Relaxed structures from a DFT study of Ti on Al's site in YAl3N4 (Cm)

They can include metastable forms and reference structures, such as a clean host or a free molecule. Learned potentials proposed many of the starting structures, and made any amorphous part.

A periodic cell (Al26N36TiY9, charge -2, atomic moments summing to 2.1 μB), relaxed in r2SCAN:
72
Lattice="0 -9.8123 0 9.1326 0 5.0285 -8.6343 -4.9061 5.0669" pbc="T T T"
N 0.093 -8.138 1.363
N 0.145 -4.906 1.387
N 0.107 -1.664 1.371
Al 1.84 -8.21 2.071
Al 1.858 -4.907 2.103
Al 1.861 -1.581 2.084
Al -1.358 -8.163 2.477
Al -1.359 -4.907 2.463
Al -1.346 -1.65 2.487
Ti 4.472 -9.856 2.633
N -1.221 -9.808 3.446
N 4.769 -4.914 3.389
N 4.81 -7.975 3.509
N -1.238 -6.524 3.467
N -1.241 -3.293 3.472
N 4.831 -1.875 3.542
N 1.225 -8.161 3.949
N -4.645 -6.533 3.934
N -4.643 -3.274 3.935
N -4.636 -9.811 3.967
N 1.308 -4.904 3.979
N 1.208 -1.646 3.959
N 7.238 -0.004 3.994
Al -5.571 -4.902 4.411
Al 6.368 -4.907 4.429
Al -5.516 -11.455 4.467
Al 0.384 -9.809 4.465
Al -5.513 -8.169 4.464
Al 6.368 -8.149 4.493
Al 0.386 -6.532 4.482
Al 0.382 -3.279 4.486
Al 6.383 -1.675 4.515
Y 3.201 -11.403 4.949
Y -2.708 -9.816 5.043
Y 3.211 -8.229 4.952
Y 3.281 -4.903 5.013
Y -8.587 -11.432 5.078
Y -8.568 -8.185 5.087
Y -2.741 -6.523 5.084
Y -8.524 -4.904 5.113
Y -2.743 -3.307 5.09
N -6.113 -4.887 6.25
N 3.361 -6.562 6.339
N 3.361 -3.251 6.345
N -2.53 -11.444 6.377
N 3.357 -9.819 6.402
N -2.527 -8.191 6.382
N -2.506 -4.919 6.434
N -5.82 -11.444 6.51
N 0.121 -9.814 6.516
N -5.817 -8.185 6.507
N 6.039 -8.175 6.53
N 0.12 -6.556 6.51
N 6.017 -4.906 6.477
N 0.117 -3.263 6.513
N 6.051 -1.64 6.538
Al -0.836 -11.451 7.137
Al 5.056 -9.815 7.113
Al -0.832 -8.179 7.142
Al 5.047 -6.557 7.101
Al 5.05 -3.252 7.104
Al -0.825 -4.912 7.178
Al 1.884 -6.551 7.443
Al 1.881 -3.267 7.446
Al -4.015 -11.418 7.498
Al 1.89 -9.816 7.489
Al -4.013 -8.221 7.498
N 1.967 -4.909 8.381
N 2.011 -11.458 8.47
N 2.016 -8.172 8.465
N -1.35 -11.427 9.01
N -1.332 -8.206 9.018

A periodic cell (Al26N36TiY9, atomic moments summing to 0.8 μB), relaxed in r2SCAN:
72
Lattice="0 -9.8123 0 9.1326 0 5.0285 -8.6343 -4.9061 5.0669" pbc="T T T"
Y -0.007 -0.004 0.005
N 0.141 -8.17 1.34
N 0.141 -1.648 1.34
N 0.145 -4.908 1.355
Al 1.831 -8.15 2.095
Al 1.848 -4.908 2.09
Al 1.831 -1.664 2.094
Ti 4.504 -9.812 2.546
Al -1.335 -8.172 2.453
Al -1.339 -4.908 2.454
Al -1.335 -1.645 2.453
N -1.186 -9.814 3.415
N 4.738 -8.032 3.432
N -1.216 -6.542 3.45
N 4.728 -4.91 3.415
N 4.74 -1.786 3.433
N -1.218 -3.276 3.451
N -4.626 -9.814 3.974
N 1.29 -8.166 3.959
N -4.631 -6.538 3.972
N 1.294 -4.907 3.962
N -4.633 -3.278 3.973
N 1.288 -1.648 3.958
N 7.178 -0.001 3.952
Al 6.337 -4.909 4.445
Al -5.517 -11.446 4.476
Al 0.416 -9.813 4.46
Al -5.515 -8.182 4.477
Al 6.339 -8.144 4.464
Al 0.405 -6.54 4.477
Al -5.536 -4.909 4.456
Al 0.404 -3.277 4.477
Al 6.339 -1.673 4.465
Y 3.238 -11.428 5.022
Y -2.68 -9.812 5.012
Y 3.24 -8.2 5.024
Y 3.236 -4.91 5.031
Y -8.612 -11.442 5.063
Y -8.611 -8.187 5.062
Y -2.704 -6.534 5.069
Y -2.705 -3.286 5.069
N -2.548 -11.436 6.367
N 3.358 -9.816 6.41
N -2.547 -8.193 6.368
N 3.362 -6.546 6.38
N 3.362 -3.271 6.381
N -5.82 -11.438 6.513
N 0.118 -9.814 6.504
N -5.821 -8.19 6.514
N 6.028 -8.175 6.497
N 0.111 -6.544 6.517
N -5.876 -4.907 6.508
N -2.547 -4.91 6.452
N 6.028 -4.907 6.494
N 0.111 -3.273 6.516
N 6.028 -1.642 6.5
Al -0.849 -11.443 7.127
Al 5.061 -9.814 7.128
Al -0.848 -8.186 7.129
Al 5.06 -6.542 7.124
Al 5.059 -3.273 7.124
Al -0.826 -4.908 7.153
Al -4.039 -11.393 7.47
Al 1.88 -9.814 7.491
Al -4.038 -8.236 7.471
Al 1.884 -6.551 7.486
Al 1.884 -3.266 7.487
N 2.007 -11.45 8.479
N 2.009 -8.179 8.479
N 1.98 -4.909 8.473
N -1.394 -11.436 8.998
N -1.394 -8.193 8.999

A periodic cell (Al26N36TiY9, charge +1), relaxed in r2SCAN:
72
Lattice="0 -9.8123 0 9.1326 0 5.0285 -8.6343 -4.9061 5.0669" pbc="T T T"
Y 0.031 -9.808 0.062
N 0.145 -4.911 1.348
N 0.155 -8.159 1.359
N 0.154 -1.658 1.357
Al 1.865 -8.165 2.085
Al 1.854 -4.906 2.08
Al 1.863 -1.649 2.084
Al -1.342 -4.909 2.447
Al -1.338 -8.176 2.453
Al -1.337 -1.64 2.454
N -1.206 -9.814 3.427
N 4.724 -8.18 3.421
N -1.23 -6.546 3.447
N 4.715 -4.906 3.423
N -1.231 -3.273 3.447
N 4.721 -1.631 3.419
N 1.298 -8.178 3.948
N 1.297 -1.635 3.947
N -4.631 -9.814 3.965
N 7.221 -9.816 3.988
N -4.64 -6.535 3.967
N 1.28 -4.907 3.951
N -4.642 -3.278 3.966
Al 0.404 -6.553 4.429
Al 0.405 -3.262 4.427
Al -5.52 -11.443 4.484
Al 0.408 -9.813 4.456
Al -5.517 -8.183 4.486
Al 6.315 -8.152 4.48
Al -5.532 -4.908 4.47
Al 6.322 -4.908 4.457
Al 6.312 -1.666 4.479
Y -2.703 -9.814 5.034
Y 3.22 -8.181 5.04
Y 3.213 -4.91 5.034
Y 3.219 -1.636 5.039
Y -8.627 -11.45 5.063
Y -8.627 -8.186 5.066
Y -2.718 -6.535 5.054
Y -2.72 -3.273 5.053
N -2.566 -11.454 6.382
N 3.36 -9.815 6.381
N -2.566 -8.17 6.382
N 3.368 -6.541 6.383
N 3.365 -3.276 6.384
N -5.81 -11.444 6.523
N 0.106 -9.814 6.507
N -5.81 -8.181 6.524
N 6.027 -8.175 6.495
N 0.12 -6.587 6.494
N -5.805 -4.907 6.514
N -2.493 -4.902 6.463
N 6.031 -4.906 6.495
N 0.122 -3.226 6.492
N 6.029 -1.64 6.496
Al -0.87 -11.416 7.138
Al 5.062 -9.814 7.126
Al -0.868 -8.209 7.137
Al 5.071 -6.536 7.125
Al 5.067 -3.278 7.124
Ti -0.776 -4.905 7.188
Al -4.046 -11.442 7.502
Al 1.882 -9.811 7.492
Al -4.046 -8.183 7.502
Al 1.912 -6.56 7.505
Al -4.066 -4.905 7.536
Al 1.909 -3.254 7.507
N 2.004 -11.443 8.481
N 2.007 -8.181 8.483
N 1.954 -4.908 8.47
N -1.426 -11.447 9.004
N -1.426 -8.18 9.003

A periodic cell (Al26N36TiY9, charge -1, atomic moments summing to 1.5 μB), relaxed in r2SCAN:
72
Lattice="0 -9.8123 0 9.1326 0 5.0285 -8.6343 -4.9061 5.0669" pbc="T T T"
N 0.136 -8.166 1.324
N 0.142 -4.898 1.326
N 0.135 -1.627 1.324
Al 1.849 -8.182 2.053
Al 1.849 -4.897 2.068
Al 1.849 -1.61 2.054
Al -1.344 -8.165 2.442
Al -1.336 -4.897 2.442
Al -1.345 -1.629 2.441
N -1.218 -9.804 3.43
N -1.215 -6.53 3.427
N 4.695 -4.899 3.432
N -1.215 -3.264 3.425
N 4.666 -8.143 3.454
N 4.665 -1.655 3.455
N 1.283 -8.184 3.899
N 1.294 -4.896 3.931
N 1.284 -1.606 3.899
N -4.631 -9.802 3.976
N -4.621 -6.521 4
N -4.618 -3.271 4.001
N 7.041 -9.803 4.156
Al 0.398 -9.802 4.434
Al 0.41 -6.554 4.426
Al 0.41 -3.237 4.424
Al -5.507 -11.442 4.495
Al -5.507 -8.165 4.495
Al 6.269 -8.156 4.515
Al -5.538 -4.896 4.485
Al 6.311 -4.897 4.456
Al 6.269 -1.638 4.515
Y -2.703 -9.805 5.046
Y 3.166 -11.449 5.055
Y 3.166 -8.16 5.053
Y -2.672 -6.508 5.089
Y 3.209 -4.898 5.057
Y -2.668 -3.289 5.09
N 0.203 -12.917 6.394
N -2.573 -11.437 6.407
N 3.36 -9.804 6.387
N -2.572 -8.173 6.407
N 0.205 -6.688 6.398
N 3.38 -6.532 6.4
N 3.381 -3.265 6.402
N -5.82 -11.438 6.515
N 0.111 -9.803 6.509
N -5.821 -8.169 6.514
N -5.813 -4.897 6.515
N -2.56 -4.9 6.471
N 6.028 -4.897 6.506
N 6.004 -8.142 6.552
N 6.004 -1.649 6.55
Al -0.85 -11.422 7.122
Al 5.062 -9.802 7.134
Al -0.849 -8.183 7.123
Al 5.068 -6.526 7.16
Al 5.069 -3.267 7.16
Ti -0.645 -4.894 7.26
Al -4.062 -11.438 7.515
Al 1.886 -9.805 7.504
Al -4.062 -8.171 7.515
Al 1.876 -6.563 7.487
Al 1.875 -3.234 7.487
Al -4.042 -4.899 7.56
N 1.996 -4.899 8.432
N 2.024 -11.429 8.491
N 2.023 -8.181 8.491
N -1.449 -11.439 9.008
N -1.449 -8.166 9.008
Y 0.444 -14.708 10.054
Y 0.494 -11.443 10.069
Y 0.494 -8.164 10.069

A periodic cell (Al26N36TiY9, atomic moments summing to 0.8 μB), relaxed in r2SCAN:
72
Lattice="0 -9.8123 0 9.1326 0 5.0285 -8.6343 -4.9061 5.0669" pbc="T T T"
N 0.139 -8.18 1.328
N 0.141 -4.907 1.339
N 0.137 -1.635 1.328
Al 1.847 -8.184 2.064
Al 1.848 -4.906 2.076
Al 1.847 -1.63 2.063
Al -1.345 -8.176 2.443
Al -1.345 -4.908 2.442
Al -1.345 -1.637 2.442
N -1.218 -9.813 3.424
N 4.677 -8.161 3.436
N -1.223 -6.544 3.431
N 4.704 -4.908 3.419
N -1.225 -3.271 3.43
N 4.676 -1.653 3.435
N 1.284 -8.189 3.923
N 1.283 -4.905 3.947
N 1.283 -1.624 3.921
N -4.635 -9.813 3.968
N 7.117 -9.815 4.03
N -4.635 -6.537 3.977
N -4.637 -3.278 3.976
Al 0.392 -9.813 4.444
Al 0.405 -6.56 4.422
Al 0.402 -3.254 4.421
Al -5.515 -11.446 4.49
Al -5.515 -8.181 4.491
Al 6.285 -8.17 4.476
Al -5.533 -4.908 4.481
Al 6.314 -4.908 4.452
Al 6.284 -1.646 4.476
Y 3.185 -11.454 5.045
Y -2.707 -9.814 5.038
Y 3.188 -8.176 5.045
Y 3.217 -4.91 5.038
Y 9.092 -0.001 5.009
Y -2.701 -6.52 5.071
Y -2.703 -3.292 5.069
N -2.576 -11.452 6.389
N 3.353 -9.815 6.382
N -2.576 -8.175 6.39
N 3.375 -6.541 6.384
N 3.375 -3.277 6.384
N 0.164 -12.976 6.461
N -5.826 -11.446 6.515
N 0.102 -9.813 6.509
N -5.825 -8.18 6.516
N 6.015 -8.171 6.516
N 0.165 -6.652 6.463
N -5.819 -4.907 6.514
N -2.561 -4.906 6.463
N 6.027 -4.907 6.496
N 6.016 -1.644 6.515
Al -0.873 -11.419 7.131
Al 5.057 -9.814 7.126
Al -0.872 -8.206 7.133
Al 5.071 -6.541 7.136
Ti -0.68 -4.905 7.126
Al 5.07 -3.274 7.135
Al -4.06 -11.447 7.503
Al 1.88 -9.814 7.499
Al -4.06 -8.18 7.503
Al 1.914 -6.57 7.499
Al -4.063 -4.907 7.546
Al 1.915 -3.247 7.5
N 2.01 -11.442 8.489
N 2.01 -8.187 8.489
N 1.974 -4.909 8.452
N -1.437 -11.449 9.003
N -1.437 -8.178 9.004
Y 0.495 -11.449 10.085
Y 0.495 -8.177 10.085

A periodic cell (Al53N72TiY18, charge +1), relaxed in r2SCAN:
144
Lattice="-6.4205 -3.2708 -10.0826 -5.9223 -11.4476 0.0128 -11.8446 6.5415 0.0256" pbc="T T T"
Y -18.266 -3.26 -10.056
Y -18.261 0.002 -10.056
Y -18.248 -9.797 -10.042
Y -18.252 -6.55 -10.046
N -12.187 -13.084 -8.724
N -12.185 -9.816 -8.733
N -12.187 -6.541 -8.729
N -18.111 -4.909 -8.718
N -12.192 -3.273 -8.719
N -18.112 -1.63 -8.706
N -12.189 0.006 -8.731
N -18.108 1.639 -8.709
N -15.427 -9.856 -8.621
N -21.341 -8.173 -8.577
N -18.03 -8.172 -8.626
N -9.521 -8.177 -8.613
N -15.427 -6.496 -8.618
N -21.359 -4.905 -8.582
N -9.521 -4.909 -8.616
N -15.444 -3.259 -8.597
N -9.522 -1.644 -8.617
N -15.437 0.006 -8.594
Al -10.481 -9.81 -7.99
Al -22.329 -6.535 -7.958
Al -10.481 -6.543 -7.99
Al -16.414 -4.866 -7.966
Al -10.484 -3.279 -7.985
Al -16.409 -1.625 -7.967
Al -10.49 -0.038 -7.981
Al -16.407 1.636 -7.968
Ti -16.311 -8.176 -7.914
Al -13.636 -9.833 -7.603
Al -19.612 -8.174 -7.566
Al -13.638 -6.52 -7.601
Al -19.595 -4.902 -7.602
Al -7.751 -4.909 -7.629
Al -13.675 -3.264 -7.613
Al -19.598 -1.633 -7.601
Al -7.75 -1.644 -7.63
Al -13.673 -0.001 -7.614
N -13.55 -11.458 -6.629
N -13.607 -8.177 -6.644
N -19.456 -6.543 -6.61
N -7.632 -6.541 -6.64
N -13.553 -4.897 -6.622
N -19.473 -3.272 -6.615
N -7.629 -3.274 -6.646
N -13.549 -1.63 -6.628
N -13.534 1.641 -6.624
N -11.072 -9.804 -6.124
N -16.955 -8.176 -6.051
N -11.072 -6.546 -6.122
N -16.972 -4.899 -6.1
N -11.049 -3.273 -6.114
N -16.975 -1.63 -6.101
N -5.126 -1.634 -6.129
N -11.048 -0.006 -6.115
N -16.973 1.637 -6.103
Al -11.938 -11.451 -5.599
Al -11.956 -8.175 -5.611
Al -17.865 -6.511 -5.553
Al -6.019 -6.538 -5.612
Al -11.939 -4.901 -5.596
Al -17.863 -3.26 -5.582
Al -6.017 -3.27 -5.618
Al -11.94 -1.642 -5.596
Al -11.942 1.606 -5.566
Y -9.14 -9.804 -5.039
Y -20.969 -6.54 -5.001
Y -9.139 -6.542 -5.037
Y -15.046 -4.894 -5.005
Y -9.119 -3.272 -5.027
Y -15.048 -1.636 -5.012
Y -9.121 -0.006 -5.024
Y -15.049 1.631 -5.014
Y -15.014 -8.176 -4.94
N -8.986 -11.44 -3.689
N -8.992 -8.176 -3.689
N -8.99 -4.911 -3.68
N -14.903 -3.265 -3.657
N -8.987 -1.64 -3.677
N -14.906 0 -3.667
N -8.982 1.613 -3.657
N -14.905 3.271 -3.67
N -12.257 -8.176 -3.572
N -14.9 -6.517 -3.638
N -6.317 -6.541 -3.572
N -12.236 -4.903 -3.556
N -6.318 -3.272 -3.577
N -12.238 -1.634 -3.558
N -6.315 -0.001 -3.577
N -12.236 1.633 -3.553
N -18.158 -6.533 -3.54
N -18.159 -3.269 -3.547
Al -7.281 -8.177 -2.956
Al -7.278 -4.908 -2.953
Al -13.191 -6.53 -2.913
Al -19.13 -4.896 -2.917
Al -13.197 -3.267 -2.924
Al -7.275 -1.635 -2.95
Al -13.205 -0.003 -2.923
Al -7.272 1.625 -2.931
Al -13.203 3.272 -2.925
Al -10.479 -8.186 -2.587
Al -10.476 -4.906 -2.58
Al -16.392 -3.267 -2.557
Al -4.548 -3.273 -2.591
Al -10.475 -1.63 -2.577
Al -16.392 0 -2.561
Al -4.547 -0.004 -2.591
Al -10.47 1.631 -2.559
Al -16.393 -6.533 -2.545
N -10.355 -9.814 -1.597
N -10.364 -6.55 -1.593
N -16.265 -4.9 -1.561
N -4.424 -4.906 -1.604
N -10.359 -3.269 -1.587
N -16.265 -1.634 -1.573
N -4.424 -1.638 -1.608
N -10.348 -0.003 -1.579
N -10.343 3.273 -1.584
N -7.848 -8.181 -1.09
N -7.853 -4.907 -1.08
N -7.841 -1.632 -1.082
N -13.77 0.002 -1.059
N -1.929 0.003 -1.092
N -7.843 1.636 -1.066
N -13.766 3.273 -1.062
N -13.753 -6.535 -1.043
N -13.754 -3.268 -1.05
Al -8.739 -9.814 -0.571
Al -8.731 -6.553 -0.608
Al -2.813 -4.903 -0.575
Al -8.729 -3.26 -0.604
Al -2.814 -1.635 -0.579
Al -8.732 0.001 -0.558
Al -8.729 3.273 -0.553
Al -14.652 -4.9 -0.543
Al -14.655 -1.631 -0.544
Y -5.92 -8.182 0.003
Y -5.919 -4.905 0.004
Y -5.912 -1.63 0.006
Y -0.005 -0.001 0
Y -5.914 1.628 0.013

A periodic cell (Al26N36TiY9, net moment 1 μB), relaxed in HSE06:
72
Lattice="0 -9.8123 0 9.1326 0 5.0285 -8.6343 -4.9061 5.0669" pbc="T T T"
Y -0.003 -9.817 0.037
N 0.143 -8.163 1.343
N 0.148 -4.907 1.337
N 0.145 -1.652 1.344
Al 1.856 -8.172 2.075
Al 1.856 -4.907 2.079
Al 1.859 -1.639 2.074
Al -1.337 -8.175 2.457
Al -1.327 -4.911 2.455
Al -1.337 -1.647 2.455
N -1.214 -9.818 3.432
N 4.696 -8.174 3.441
N -1.219 -6.545 3.448
N 4.712 -4.908 3.428
N -1.217 -3.277 3.446
N 4.697 -1.641 3.44
N 1.3 -8.189 3.928
N 1.293 -4.907 3.945
N 1.3 -1.623 3.926
N -4.622 -9.813 3.975
N 7.162 -9.816 4.046
N -4.639 -6.533 3.974
N -4.644 -3.281 3.972
Al 0.404 -9.813 4.446
Al 0.411 -6.563 4.445
Al 0.412 -3.251 4.443
Al -5.517 -11.446 4.486
Al -5.515 -8.179 4.488
Al 6.3 -8.166 4.491
Al -5.543 -4.908 4.47
Al 6.325 -4.907 4.45
Al 6.303 -1.65 4.49
Y 3.204 -8.175 5.049
Y 3.219 -4.91 5.038
Y 3.203 -1.645 5.046
Y -2.694 -9.808 5.051
Y -2.708 -6.528 5.064
Y -2.712 -3.276 5.058
N -2.561 -11.45 6.391
N 3.36 -9.817 6.383
N -2.559 -8.169 6.394
N 0.186 -6.639 6.448
N 3.375 -6.54 6.384
N -2.573 -4.897 6.427
N 3.376 -3.28 6.382
N 0.181 -3.173 6.442
N -5.81 -11.448 6.522
N 0.113 -9.812 6.505
N -5.81 -8.179 6.522
N 6.022 -8.168 6.521
N -5.83 -4.905 6.511
N 6.037 -4.909 6.5
N 6.021 -1.648 6.521
Al -0.845 -11.429 7.121
Al 5.063 -9.815 7.132
Al -0.842 -8.192 7.121
Al 5.071 -6.537 7.133
Al 5.071 -3.28 7.132
Ti -0.761 -4.9 7.192
Al -4.04 -11.45 7.511
Al 1.884 -9.817 7.498
Al -4.041 -8.179 7.511
Al 1.894 -6.574 7.486
Al -4.062 -4.907 7.524
Al 1.894 -3.246 7.483
N 2.007 -11.445 8.491
N 2.01 -8.19 8.492
N 1.937 -4.91 8.456
N -1.424 -11.454 9.003
N -1.423 -8.174 9.002
Y 0.503 -11.443 10.087
Y 0.505 -8.178 10.087

A periodic cell (Al26N36TiY9, charge -1, net moment 2 μB), relaxed in HSE06:
72
Lattice="0 -9.8123 0 9.1326 0 5.0285 -8.6343 -4.9061 5.0669" pbc="T T T"
N 0.129 -8.168 1.316
N 0.144 -4.898 1.327
N 0.128 -1.626 1.315
Al 1.842 -8.183 2.054
Al 1.85 -4.896 2.076
Al 1.842 -1.609 2.053
Al -1.341 -8.166 2.447
Al -1.342 -1.632 2.446
Al -1.329 -4.899 2.451
N -1.223 -9.805 3.436
N -1.216 -6.532 3.436
N 4.696 -4.899 3.436
N -1.216 -3.265 3.435
N 4.661 -8.147 3.459
N 4.66 -1.651 3.46
N 1.289 -8.186 3.9
N 1.3 -4.895 3.942
N 1.289 -1.604 3.899
N -4.629 -9.802 3.984
N -4.628 -6.522 3.994
N -4.627 -3.269 3.995
N 7.059 -9.802 4.14
Al 0.397 -9.802 4.433
Al 0.41 -6.559 4.438
Al 0.41 -3.232 4.436
Al -5.512 -11.44 4.498
Al -5.513 -8.165 4.498
Al 6.272 -8.162 4.512
Al -5.544 -4.896 4.478
Al 6.316 -4.896 4.455
Al 6.272 -1.63 4.512
Y 3.167 -11.445 5.053
Y -2.703 -9.804 5.054
Y 3.168 -8.163 5.053
Y -2.683 -6.51 5.087
Y 3.214 -4.898 5.055
Y -2.681 -3.287 5.088
N 0.218 -12.907 6.405
N -2.569 -11.437 6.404
N 3.357 -9.804 6.384
N -2.569 -8.172 6.404
N 0.218 -6.696 6.407
N 3.383 -6.533 6.389
N -2.59 -4.9 6.448
N 3.383 -3.264 6.39
N -5.82 -11.439 6.521
N 0.109 -9.802 6.509
N -5.82 -8.166 6.52
N -5.831 -4.896 6.51
N 6.032 -4.897 6.51
N 6.006 -8.147 6.553
N 6.006 -1.646 6.552
Al -0.841 -11.421 7.119
Al 5.059 -9.802 7.14
Al -0.841 -8.183 7.119
Al 5.069 -6.529 7.155
Ti -0.642 -4.893 7.228
Al 5.069 -3.265 7.155
Al -4.052 -11.441 7.518
Al 1.885 -9.805 7.505
Al -4.052 -8.169 7.517
Al 1.885 -6.57 7.477
Al -4.047 -4.899 7.55
Al 1.885 -3.228 7.477
N 1.966 -4.899 8.43
N 2.016 -11.43 8.498
N 2.015 -8.18 8.498
N -1.437 -11.441 9.01
N -1.438 -8.162 9.01
Y 0.441 -14.709 10.054
Y 0.495 -11.441 10.077
Y 0.495 -8.167 10.077

A periodic cell (Al26N36TiY9, net moment 1 μB), relaxed in HSE06:
72
Lattice="0 -9.8123 0 9.1326 0 5.0285 -8.6343 -4.9061 5.0669" pbc="T T T"
N 0.137 -8.176 1.33
N 0.139 -4.908 1.336
N 0.137 -1.639 1.33
Al 1.849 -8.183 2.068
Al 1.847 -4.906 2.077
Al 1.849 -1.63 2.067
Al -1.344 -8.179 2.446
Al -1.34 -4.91 2.448
Al -1.345 -1.64 2.446
N -1.221 -9.815 3.43
N 4.685 -8.167 3.434
N -1.226 -6.546 3.44
N 4.7 -4.909 3.426
N -1.228 -3.273 3.439
N 4.683 -1.649 3.434
N 1.287 -8.186 3.926
N 1.286 -1.625 3.926
N -4.632 -9.811 3.971
N 7.135 -9.814 4.033
N -4.645 -6.534 3.973
N 1.284 -4.905 3.951
N -4.646 -3.278 3.971
Al 0.393 -9.812 4.444
Al 0.401 -6.561 4.43
Al 0.4 -3.251 4.429
Al -5.52 -11.444 4.489
Al -5.52 -8.181 4.489
Al 6.293 -8.176 4.477
Al -5.544 -4.907 4.476
Al 6.314 -4.907 4.451
Al 6.292 -1.638 4.476
Y -2.706 -9.814 5.045
Y 9.1 -9.814 5.023
Y 3.195 -8.178 5.037
Y 3.212 -4.91 5.039
Y 3.194 -1.639 5.037
Y -2.71 -6.524 5.062
Y -2.713 -3.287 5.061
N -2.574 -11.451 6.386
N 3.35 -9.815 6.376
N -2.574 -8.175 6.386
N 3.369 -6.545 6.375
N -2.547 -4.905 6.433
N 3.369 -3.273 6.374
N 0.158 -12.984 6.465
N -5.824 -11.446 6.518
N 0.1 -9.812 6.508
N -5.824 -8.179 6.518
N 6.013 -8.169 6.519
N 0.159 -6.642 6.468
N -5.823 -4.907 6.512
N 6.026 -4.907 6.501
N 6.013 -1.645 6.517
Al -0.867 -11.42 7.128
Al 5.054 -9.814 7.126
Al -0.868 -8.204 7.129
Al 5.065 -6.542 7.13
Ti -0.675 -4.904 7.132
Al 5.064 -3.272 7.13
Al -4.053 -11.448 7.505
Al 1.88 -9.816 7.496
Al -4.053 -8.181 7.505
Al 1.912 -6.577 7.496
Al -4.041 -4.908 7.528
Al 1.913 -3.243 7.496
N 1.951 -4.91 8.449
N 2.004 -11.442 8.493
N 2.003 -8.19 8.493
N -1.431 -11.449 9.005
N -1.432 -8.176 9.005
Y 0.495 -11.45 10.088
Y 0.495 -8.177 10.088

A periodic cell (Al26N36TiY9, net moment 1 μB), relaxed in DD-RSH-CAM:
72
Lattice="0 -9.8123 0 9.1326 0 5.0285 -8.6343 -4.9061 5.0669" pbc="T T T"
N 0.137 -8.173 1.333
N 0.138 -4.908 1.334
N 0.136 -1.643 1.333
Al 1.846 -8.182 2.07
Al 1.843 -4.906 2.077
Al 1.846 -1.631 2.07
Al -1.341 -8.178 2.449
Al -1.341 -1.641 2.449
Al -1.335 -4.91 2.451
N -1.218 -9.815 3.432
N 4.694 -8.171 3.434
N -1.222 -6.546 3.443
N 4.702 -4.909 3.43
N -1.223 -3.273 3.442
N 4.692 -1.646 3.433
N 1.289 -8.186 3.928
N 1.289 -1.624 3.927
N -4.632 -9.811 3.974
N 7.147 -9.813 4.045
N -4.652 -6.535 3.968
N 1.283 -4.905 3.952
N -4.653 -3.276 3.967
Al 0.394 -9.812 4.441
Al 0.401 -6.564 4.43
Al 6.314 -4.907 4.449
Al 0.4 -3.248 4.429
Al -5.523 -11.443 4.486
Al -5.524 -8.181 4.487
Al 6.297 -8.177 4.477
Al -5.547 -4.907 4.471
Al 6.297 -1.636 4.476
Y -2.705 -9.815 5.047
Y 9.108 -9.815 5.034
Y 3.2 -8.18 5.034
Y 3.21 -4.91 5.038
Y 3.198 -1.637 5.034
Y -2.717 -6.528 5.054
Y -2.719 -3.283 5.052
N -2.574 -11.451 6.385
N 3.349 -9.815 6.374
N -2.574 -8.176 6.384
N 3.366 -6.546 6.372
N -2.558 -4.905 6.408
N 3.366 -3.272 6.37
N 0.157 -12.98 6.468
N -5.824 -11.446 6.523
N 0.098 -9.812 6.512
N -5.823 -8.18 6.523
N 6.011 -8.169 6.525
N 0.158 -6.646 6.471
N -5.83 -4.907 6.513
N 6.025 -4.907 6.506
N 6.011 -1.645 6.523
Al -0.869 -11.419 7.127
Al 5.049 -9.813 7.128
Al -0.869 -8.205 7.127
Al 5.058 -6.542 7.127
Ti -0.681 -4.904 7.132
Al 5.058 -3.272 7.127
Al -4.045 -11.449 7.507
Al 1.883 -9.816 7.497
Al -4.045 -8.181 7.508
Al 1.914 -6.58 7.495
Al -4.034 -4.908 7.518
Al 1.915 -3.24 7.495
N 1.946 -4.91 8.448
N 2.004 -11.441 8.494
N 2.004 -8.191 8.494
N -1.43 -11.448 9.004
N -1.431 -8.176 9.005
Y 0.495 -11.451 10.088
Y 0.495 -8.177 10.088

A periodic cell (Al26N36TiY9, charge -1, net moment 2 μB), relaxed in DD-RSH-CAM:
72
Lattice="0 -9.8123 0 9.1326 0 5.0285 -8.6343 -4.9061 5.0669" pbc="T T T"
N 0.126 -8.165 1.317
N 0.147 -4.898 1.328
N 0.125 -1.63 1.316
Al 1.836 -8.183 2.055
Al 1.849 -4.896 2.08
Al 1.836 -1.61 2.055
Al -1.339 -8.165 2.451
Al -1.32 -4.899 2.457
Al -1.339 -1.632 2.451
N -1.22 -9.805 3.439
N -1.21 -6.533 3.439
N 4.704 -4.898 3.439
N -1.21 -3.264 3.439
N 4.669 -8.15 3.464
N 4.668 -1.647 3.464
N 1.293 -8.188 3.898
N 1.301 -4.895 3.945
N 1.293 -1.602 3.897
N -4.627 -9.802 3.989
N -4.642 -6.523 3.988
N -4.64 -3.269 3.988
N 7.076 -9.802 4.155
Al 0.4 -9.802 4.428
Al 0.412 -6.566 4.442
Al 0.411 -3.226 4.441
Al -5.515 -11.439 4.498
Al -5.516 -8.166 4.497
Al 6.278 -8.167 4.514
Al -5.554 -4.896 4.474
Al 6.321 -4.896 4.453
Al 6.278 -1.625 4.514
Y 3.166 -11.445 5.053
Y -2.701 -9.804 5.059
Y 3.168 -8.165 5.052
Y -2.696 -6.516 5.074
Y 3.215 -4.899 5.051
Y -2.695 -3.281 5.074
N 0.236 -12.884 6.402
N -2.563 -11.438 6.406
N 3.357 -9.804 6.385
N -2.563 -8.17 6.406
N 0.235 -6.72 6.403
N 3.382 -6.532 6.385
N -2.644 -4.899 6.411
N 3.383 -3.265 6.385
N -5.819 -11.44 6.529
N 0.109 -9.802 6.51
N -5.819 -8.165 6.527
N -5.848 -4.897 6.511
N 6.036 -4.897 6.518
N 6.004 -8.146 6.562
N 6.004 -1.647 6.561
Al -0.834 -11.418 7.115
Al 5.054 -9.803 7.145
Al -0.834 -8.186 7.116
Al 5.063 -6.528 7.153
Ti -0.667 -4.894 7.2
Al 5.063 -3.265 7.153
Al -4.041 -11.442 7.521
Al 1.888 -9.805 7.505
Al -4.041 -8.167 7.521
Al 1.89 -6.577 7.471
Al -4.058 -4.899 7.544
Al 1.891 -3.22 7.471
N 1.948 -4.899 8.427
N 2.018 -11.429 8.503
N 2.017 -8.181 8.502
N -1.431 -11.443 9.01
N -1.432 -8.16 9.011
Y 0.45 -14.71 10.067
Y 0.498 -11.44 10.079
Y 0.498 -8.168 10.079
